Relaxed crystal structures

CaAl2As2 (R-3m), relaxed in r2SCAN:
{"group": "R-3m", "cell": {"a": 3.976, "c": 25.49}, "sites": [["Ca", "3a", 0, 0, 0], ["Al", "6c", 0, 0, 0.4497], ["As", "6c", 0, 0, 0.2577]]}

SrIn2As2 (R-3m), relaxed in r2SCAN:
{"group": "R-3m", "cell": {"a": 4.261, "c": 27.25}, "sites": [["Sr", "3a", 0, 0, 0], ["In", "6c", 0, 0, 0.4488], ["As", "6c", 0, 0, 0.2607]]}
